Relaxed structures from a DFT study of one Ru atom on free-standing monolayer 1T-PtSe2 with one Se vacancy in the upper face

They can include metastable forms and reference structures, such as a clean host or a free molecule. Learned potentials proposed many of the starting structures, and made any amorphous part.

A slab (Pt16RuSe31, net moment 2 μB), relaxed in r2SCAN+rVV10:
48
Lattice="14.737 0 0 -7.3685 12.7626 0 0 0 17" pbc="T T F"
Ru 14.734 0.001 6.375
Se -0.001 2.072 7.771
Se -5.579 11.729 7.773
Se 5.573 11.728 7.772
Se 3.736 2.159 7.898
Se 10.997 2.159 7.898
Se -1.844 5.331 7.942
Se 1.84 5.331 7.941
Se 7.367 8.448 7.899
Se -3.677 8.504 7.942
Se 3.672 8.504 7.942
Se -1.834 11.694 7.942
Se 1.83 11.694 7.942
Se 7.366 2.139 7.954
Se 5.534 5.313 7.954
Se 9.199 5.314 7.954
Se -0.002 8.51 7.952
Pt 1.813 1.049 9.119
Pt 12.921 1.049 9.118
Pt 7.366 10.668 9.12
Pt -0.002 4.271 9.248
Pt -3.673 10.629 9.249
Pt 3.668 10.629 9.249
Pt 5.502 1.063 9.266
Pt 9.231 1.063 9.266
Pt 3.669 4.237 9.265
Pt 11.064 4.237 9.265
Pt 7.366 4.255 9.292
Pt -1.842 7.447 9.281
Pt 1.837 7.448 9.281
Pt 5.534 7.466 9.266
Pt 9.199 7.466 9.266
Pt -0.002 10.634 9.281
Se 3.59 0.007 10.531
Se 11.143 0.007 10.531
Se 1.8 3.11 10.531
Se 12.934 3.108 10.531
Se 5.575 9.649 10.531
Se 9.157 9.65 10.531
Se 7.367 0.011 10.587
Se 5.512 3.185 10.606
Se 9.221 3.185 10.606
Se -0.002 6.422 10.625
Se 3.691 6.377 10.587
Se 7.366 6.397 10.606
Se 11.042 6.377 10.587
Se -1.81 9.553 10.625
Se 1.806 9.553 10.625

A slab (Pt16RuSe31), relaxed in r2SCAN+rVV10:
48
Lattice="14.737 0 0 -7.3685 12.7626 0 0 0 17" pbc="T T F"
Se -0.002 2.132 7.139
Se 3.777 2.183 7.137
Se 10.956 2.183 7.135
Se 7.367 8.401 7.137
Se -5.525 11.698 7.14
Se 5.522 11.699 7.139
Se 7.366 2.129 7.218
Se -1.851 5.317 7.193
Se 1.847 5.318 7.193
Se 5.525 5.319 7.218
Se 9.207 5.32 7.218
Se -3.691 8.504 7.194
Se -0.002 8.509 7.188
Se 3.687 8.504 7.193
Se -1.843 11.707 7.193
Se 1.837 11.707 7.192
Pt 1.855 1.074 8.424
Pt 12.878 1.074 8.424
Pt 7.367 10.62 8.425
Pt 5.52 1.065 8.533
Pt 9.213 1.065 8.532
Pt -0.002 4.25 8.498
Pt 3.681 4.252 8.534
Pt 7.367 4.255 8.538
Pt 11.052 4.252 8.532
Pt -1.845 7.445 8.517
Pt 1.842 7.446 8.517
Pt 5.527 7.45 8.534
Pt 9.206 7.449 8.534
Pt -3.691 10.639 8.5
Pt -0.002 10.638 8.517
Pt 3.687 10.64 8.497
Ru -0.002 0.003 9.73
Se 3.631 0.001 9.822
Se 11.102 0.002 9.82
Se -1.819 3.148 9.82
Se 1.814 3.147 9.822
Se -0.002 6.374 9.839
Se -1.85 9.576 9.838
Se 1.847 9.578 9.838
Se 5.549 9.618 9.821
Se 9.182 9.618 9.822
Se 5.52 3.189 9.864
Se 9.213 3.189 9.863
Se -3.678 6.386 9.862
Se 3.674 6.387 9.862
Se 7.366 6.387 9.865
Se -0.002 12.754 9.861

A slab (Pt16RuSe31, net moment 2 μB), relaxed in r2SCAN+rVV10:
48
Lattice="14.737 0 0 -7.3685 12.7626 0 0 0 17" pbc="T T F"
Se -0.002 2.189 6.892
Se 3.808 2.24 6.95
Se 10.925 2.24 6.95
Se -1.867 5.351 7.026
Se 1.862 5.351 7.026
Se -0.002 8.52 7.001
Se -1.909 11.747 6.996
Se 1.905 11.747 6.996
Se 7.367 2.199 7.074
Se -3.734 8.502 7.148
Se 3.729 8.502 7.148
Se -5.623 11.664 7.12
Se 5.617 11.663 7.118
Se 5.569 5.393 7.17
Se 9.164 5.393 7.171
Se 7.367 8.693 7.67
Pt 1.838 1.113 8.156
Pt 12.894 1.113 8.155
Pt -0.002 4.272 8.302
Pt -0.002 10.676 8.283
Pt 5.51 1.099 8.355
Pt 9.224 1.099 8.356
Pt 3.668 4.264 8.387
Pt 11.065 4.264 8.388
Pt -1.829 7.46 8.379
Pt 1.824 7.46 8.379
Pt -3.682 10.664 8.411
Pt 3.677 10.664 8.411
Pt 7.367 4.27 8.482
Pt 5.454 7.43 8.624
Pt 9.279 7.43 8.624
Ru 7.365 11.985 8.682
Se 3.6 0.08 9.631
Se 11.134 0.079 9.631
Se -1.798 3.137 9.598
Se 1.794 3.138 9.598
Se 7.366 0.004 9.661
Se 5.493 3.181 9.741
Se 9.24 3.181 9.742
Se -0.002 6.379 9.681
Se -1.769 9.614 9.67
Se 1.765 9.613 9.67
Se -3.571 6.328 9.785
Se 3.567 6.328 9.784
Pt 7.367 9.806 9.842
Se 7.366 6.332 9.943
Se -5.041 9.451 10.108
Se 5.037 9.45 10.108

A slab (Pt16RuSe31, net moment 2 μB), relaxed in r2SCAN+rVV10:
48
Lattice="14.737 0 0 -7.3685 12.7626 0 0 0 17" pbc="T T F"
Se -5.489 11.125 6.733
Se 5.507 11.769 7.02
Se -0.199 2.352 7.12
Se 7.36 8.116 7.086
Se 10.876 2.21 7.216
Se -3.65 8.385 7.244
Se -1.839 11.713 7.241
Se 7.343 2.108 7.322
Se 3.725 2.248 7.306
Se 5.524 5.247 7.308
Se 9.212 5.235 7.305
Se -0.012 8.511 7.32
Se 3.682 8.49 7.271
Se 1.831 11.707 7.278
Se -1.814 5.321 7.382
Se 1.847 5.343 7.4
Ru 0.415 0.043 7.489
Pt 7.334 10.384 8.185
Pt -3.734 10.612 8.439
Pt 12.828 1.142 8.455
Pt 5.475 1.053 8.62
Pt 9.199 1.051 8.635
Pt 5.526 7.398 8.59
Pt 9.209 7.375 8.578
Pt -0.018 10.653 8.611
Pt 3.71 10.651 8.554
Pt 1.912 1.51 8.736
Pt 7.366 4.213 8.651
Pt 11.062 4.228 8.664
Pt 3.695 4.302 8.721
Pt -1.84 7.461 8.681
Pt 1.849 7.485 8.661
Pt 0.03 4.303 8.771
Se 9.126 9.589 9.726
Se 3.485 0.004 9.761
Se 5.617 9.612 9.77
Se 11.14 0.008 9.863
Se 7.367 6.358 9.942
Se 1.868 9.631 9.928
Se -1.909 9.652 9.933
Se 12.904 3.116 9.971
Se 5.524 3.163 10.002
Se 9.214 3.164 9.983
Se 11.055 6.375 9.99
Se 0.013 6.457 10.037
Se 3.697 6.461 10.015
Se -0.039 12.757 9.95
Se 1.867 3.502 10.267
